Relaxed structures from a DFT study of the gas-phase abstraction GeH4 + CH3 → GeH3 + CH4

They can include metastable forms and fragments. Learned potentials proposed many of the starting structures.

A free molecule (1 Ge and 3 H atoms, doublet), relaxed in ωB97X-D3(BJ):
4
pbc="F F F"
Ge -0.083 0.256 -0.235
H 1.169 -0.477 -0.751
H -1.282 -0.704 -0.138
H 0.196 0.925 1.124
